Relaxed structures: R-3m GeSb2Te4(0001) on Fm-3m MgSe(100)

7 cells of GeSb2Te4(0001) on 8 of MgSe(100), with [10-10] along [011]; the film is strained by +4.5% and +3.4% in the plane and −4.9% along its normal. The learned potential PET-MAD placed the film on the substrate, for up to three pairs of terminations. DFT then relaxed up to 6 Å on each side of the interface, with the rest of the substrate held and the rest of the film rigid, and the same atoms of each slab alone.

The interface (14 Ge, 56 Mg, 28 Sb, 56 Se and 56 Te atoms), relaxed in r2SCAN+rVV10:
210
Lattice="-7.7089 0 0 -3.8544 -15.4178 0 0 0 57.6" pbc="T T F"
Se -9.63 -13.498 7.296
Se -5.775 -13.498 7.296
Se -9.63 -9.643 7.296
Se -5.775 -9.643 7.296
Se -5.775 -5.789 7.296
Se -1.921 -5.789 7.296
Se -5.775 -1.935 7.296
Se -1.921 -1.935 7.296
Mg -7.704 -11.567 7.509
Mg -3.849 -11.567 7.509
Mg -7.704 -7.713 7.509
Mg -3.849 -7.713 7.509
Mg -7.704 -3.858 7.509
Mg -3.849 -3.858 7.509
Mg -7.704 -0.004 7.509
Mg -3.849 -0.004 7.509
Mg -9.635 -13.489 10.033
Mg -5.781 -13.489 10.033
Mg -9.635 -9.635 10.033
Mg -5.781 -9.635 10.033
Mg -5.781 -5.781 10.033
Mg -1.926 -5.781 10.033
Mg -5.781 -1.926 10.033
Mg -1.926 -1.926 10.033
Se -7.71 -11.566 10.139
Se -3.856 -11.566 10.139
Se -7.71 -7.712 10.139
Se -3.856 -7.712 10.139
Se -7.71 -3.857 10.139
Se -3.856 -3.857 10.139
Se -3.856 -0.003 10.139
Se -0.002 -0.003 10.139
Se -9.636 -13.491 12.827
Se -5.782 -13.491 12.827
Mg -7.709 -11.563 12.827
Mg -3.854 -11.563 12.827
Se -9.636 -9.636 12.827
Se -5.782 -9.636 12.827
Mg -7.709 -7.709 12.827
Mg -3.854 -7.709 12.827
Se -5.782 -5.782 12.827
Se -1.927 -5.782 12.827
Mg -7.709 -3.854 12.827
Mg -3.854 -3.854 12.827
Se -5.782 -1.927 12.827
Se -1.927 -1.927 12.827
Mg -3.854 0 12.827
Mg 0 0 12.827
Mg -9.636 -13.491 15.552
Mg -5.782 -13.491 15.552
Se -7.709 -11.563 15.552
Se -3.854 -11.563 15.552
Mg -9.636 -9.636 15.552
Mg -5.782 -9.636 15.552
Se -7.709 -7.709 15.552
Se -3.854 -7.709 15.552
Mg -5.782 -5.782 15.552
Mg -1.927 -5.782 15.552
Se -7.709 -3.854 15.552
Se -3.854 -3.854 15.552
Mg -5.782 -1.927 15.552
Mg -1.927 -1.927 15.552
Se -3.854 0 15.552
Se 0 0 15.552
Se -9.636 -13.491 18.278
Se -5.782 -13.491 18.278
Mg -7.709 -11.563 18.278
Mg -3.854 -11.563 18.278
Se -9.636 -9.636 18.278
Se -5.782 -9.636 18.278
Mg -7.709 -7.709 18.278
Mg -3.854 -7.709 18.278
Se -5.782 -5.782 18.278
Se -1.927 -5.782 18.278
Mg -7.709 -3.854 18.278
Mg -3.854 -3.854 18.278
Se -5.782 -1.927 18.278
Se -1.927 -1.927 18.278
Mg -3.854 0 18.278
Mg 0 0 18.278
Mg -9.625 -13.489 21.036
Mg -5.79 -13.49 21.038
Se -7.706 -11.562 20.991
Se -3.856 -11.562 20.961
Mg -9.625 -9.634 21.036
Mg -5.79 -9.633 21.037
Se -7.706 -7.706 20.996
Se -3.855 -7.706 20.973
Mg -5.785 -5.778 21.047
Mg -1.921 -5.78 21.046
Se -7.708 -3.853 20.995
Se -3.854 -3.853 20.994
Mg -5.777 -1.925 21.046
Mg -1.93 -1.928 21.047
Se -3.852 0.001 20.996
Se -0.001 0 20.974
Mg -11.56 -15.411 23.583
Mg -3.852 -11.561 23.555
Mg -3.852 -7.711 23.58
Mg -3.851 -3.857 23.635
Mg -7.705 -3.848 23.639
Mg -7.706 -15.413 23.653
Mg -7.708 -11.561 23.651
Mg -7.706 -7.71 23.654
Se -9.638 -13.482 23.775
Se -5.778 -13.485 23.788
Se -9.639 -9.64 23.774
Se -5.777 -9.639 23.788
Se -5.779 -5.783 23.801
Se -1.926 -5.79 23.794
Se -5.78 -1.916 23.795
Se -1.926 -1.923 23.8
Te -3.853 -13.817 26.87
Te -7.75 -11.568 26.877
Te -3.852 -9.325 26.873
Te -7.728 -7.221 26.871
Te -3.851 -4.876 26.861
Te -7.706 -2.846 26.86
Te -3.874 -0.497 26.872
Sb -9.07 -13.798 28.463
Sb -5.194 -11.558 28.524
Sb -9.069 -9.331 28.466
Sb -5.203 -7.22 28.515
Sb -1.36 -4.879 28.492
Sb -5.214 -2.83 28.489
Sb -1.348 -0.483 28.516
Te -6.392 -13.785 30.409
Te -6.391 -9.354 30.409
Te -6.418 -4.937 30.442
Te -2.566 -2.785 30.443
Te -10.329 -11.568 30.457
Te -2.594 -7.182 30.46
Te -6.447 -0.537 30.46
Ge -3.884 -13.76 32.062
Ge -7.738 -11.558 32.062
Ge -3.884 -9.355 32.062
Ge -7.738 -7.153 32.062
Ge -3.884 -4.95 32.062
Ge -7.738 -2.748 32.062
Ge -3.884 -0.545 32.062
Te -9.019 -13.77 33.711
Te -5.165 -11.567 33.711
Te -9.019 -9.365 33.711
Te -5.165 -7.162 33.711
Te -1.31 -4.96 33.711
Te -5.165 -2.757 33.711
Te -1.31 -0.555 33.711
Sb -6.457 -13.764 35.632
Sb -10.311 -11.562 35.632
Sb -6.457 -9.36 35.632
Sb -2.602 -7.157 35.632
Sb -6.457 -4.954 35.632
Sb -2.602 -2.752 35.632
Sb -6.457 -0.549 35.632
Te -3.886 -13.769 37.247
Te -7.74 -11.566 37.247
Te -3.886 -9.364 37.247
Te -7.74 -7.161 37.247
Te -3.886 -4.959 37.247
Te -7.74 -2.756 37.247
Te -3.886 -0.554 37.247
Te -9.014 -13.77 39.949
Te -5.159 -11.568 39.949
Te -9.014 -9.365 39.949
Te -5.159 -7.162 39.949
Te -1.305 -4.96 39.949
Te -5.159 -2.757 39.949
Te -1.305 -0.555 39.949
Sb -6.447 -13.763 41.566
Sb -10.302 -11.56 41.566
Sb -6.447 -9.358 41.566
Sb -2.593 -7.155 41.566
Sb -6.447 -4.953 41.566
Sb -2.593 -2.75 41.566
Sb -6.447 -0.548 41.566
Te -3.882 -13.77 43.483
Te -7.737 -11.568 43.483
Te -3.882 -9.365 43.483
Te -7.737 -7.162 43.483
Te -3.882 -4.96 43.483
Te -7.737 -2.757 43.483
Te -3.882 -0.555 43.483
Ge -9.023 -13.76 45.136
Ge -5.169 -11.558 45.136
Ge -9.023 -9.355 45.136
Ge -5.169 -7.153 45.136
Ge -1.314 -4.95 45.136
Ge -5.169 -2.748 45.136
Ge -1.314 -0.545 45.136
Te -6.462 -13.769 46.774
Te -10.317 -11.566 46.774
Te -6.462 -9.364 46.774
Te -2.608 -7.161 46.774
Te -6.462 -4.959 46.774
Te -2.608 -2.756 46.774
Te -6.462 -0.554 46.774
Sb -3.901 -13.763 48.72
Sb -7.756 -11.56 48.72
Sb -3.901 -9.358 48.72
Sb -7.756 -7.155 48.72
Sb -3.901 -4.953 48.72
Sb -7.756 -2.75 48.72
Sb -3.901 -0.547 48.72
Te -9.047 -13.771 50.339
Te -5.192 -11.569 50.339
Te -9.047 -9.366 50.339
Te -5.192 -7.163 50.339
Te -1.338 -4.961 50.339
Te -5.192 -2.759 50.339
Te -1.338 -0.556 50.339

The strained slab of R-3m GeSb2Te4(0001) alone (14 Ge, 28 Sb and 56 Te atoms), relaxed in r2SCAN+rVV10:
98
Lattice="-7.7089 0 0 -3.8544 -15.4178 0 0 0 38.4" pbc="T T F"
Te -3.867 -13.773 7.466
Te -7.726 -11.57 7.464
Te -3.866 -9.367 7.468
Te -7.727 -7.166 7.464
Te -3.871 -4.961 7.465
Te -7.724 -2.759 7.467
Te -3.871 -0.556 7.464
Sb -9.019 -13.759 9.081
Sb -5.163 -11.558 9.084
Sb -9.018 -9.355 9.083
Sb -5.166 -7.152 9.084
Sb -1.314 -4.949 9.083
Sb -5.168 -2.747 9.084
Sb -1.31 -0.544 9.084
Te -6.452 -13.774 11.024
Te -10.316 -11.569 11.026
Te -6.452 -9.367 11.026
Te -2.604 -7.164 11.026
Te -6.457 -4.96 11.027
Te -2.6 -2.759 11.026
Te -6.459 -0.556 11.027
Ge -3.907 -13.762 12.659
Ge -7.761 -11.56 12.659
Ge -3.907 -9.357 12.659
Ge -7.761 -7.155 12.659
Ge -3.907 -4.952 12.659
Ge -7.761 -2.75 12.659
Ge -3.907 -0.547 12.659
Te -9.042 -13.772 14.308
Te -5.188 -11.57 14.308
Te -9.042 -9.367 14.308
Te -5.188 -7.165 14.308
Te -1.333 -4.962 14.308
Te -5.188 -2.76 14.308
Te -1.333 -0.557 14.308
Sb -6.48 -13.767 16.228
Sb -10.334 -11.564 16.228
Sb -6.48 -9.362 16.228
Sb -2.625 -7.159 16.228
Sb -6.48 -4.957 16.228
Sb -2.625 -2.754 16.228
Sb -6.48 -0.552 16.228
Te -3.909 -13.771 17.844
Te -7.763 -11.569 17.844
Te -3.909 -9.366 17.844
Te -7.763 -7.164 17.844
Te -3.909 -4.961 17.844
Te -7.763 -2.759 17.844
Te -3.909 -0.556 17.844
Te -9.036 -13.772 20.546
Te -5.182 -11.57 20.546
Te -9.036 -9.367 20.546
Te -5.182 -7.165 20.546
Te -1.327 -4.962 20.546
Te -5.182 -2.76 20.546
Te -1.327 -0.557 20.546
Sb -6.47 -13.765 22.162
Sb -10.324 -11.563 22.162
Sb -6.47 -9.36 22.162
Sb -2.615 -7.158 22.162
Sb -6.47 -4.955 22.162
Sb -2.615 -2.753 22.162
Sb -6.47 -0.55 22.162
Te -3.905 -13.772 24.08
Te -7.76 -11.57 24.08
Te -3.905 -9.367 24.08
Te -7.76 -7.165 24.08
Te -3.905 -4.962 24.08
Te -7.76 -2.76 24.08
Te -3.905 -0.557 24.08
Ge -9.046 -13.762 25.733
Ge -5.191 -11.56 25.733
Ge -9.046 -9.357 25.733
Ge -5.191 -7.155 25.733
Ge -1.337 -4.952 25.733
Ge -5.191 -2.75 25.733
Ge -1.337 -0.547 25.733
Te -6.485 -13.771 27.371
Te -10.339 -11.569 27.371
Te -6.485 -9.366 27.371
Te -2.631 -7.164 27.371
Te -6.485 -4.961 27.371
Te -2.631 -2.759 27.371
Te -6.485 -0.556 27.371
Sb -3.924 -13.765 29.317
Sb -7.779 -11.562 29.317
Sb -3.924 -9.36 29.317
Sb -7.779 -7.157 29.317
Sb -3.924 -4.955 29.317
Sb -7.779 -2.752 29.317
Sb -3.924 -0.55 29.317
Te -9.07 -13.774 30.936
Te -5.215 -11.571 30.936
Te -9.07 -9.368 30.936
Te -5.215 -7.166 30.936
Te -1.361 -4.963 30.936
Te -5.215 -2.761 30.936
Te -1.361 -0.558 30.936
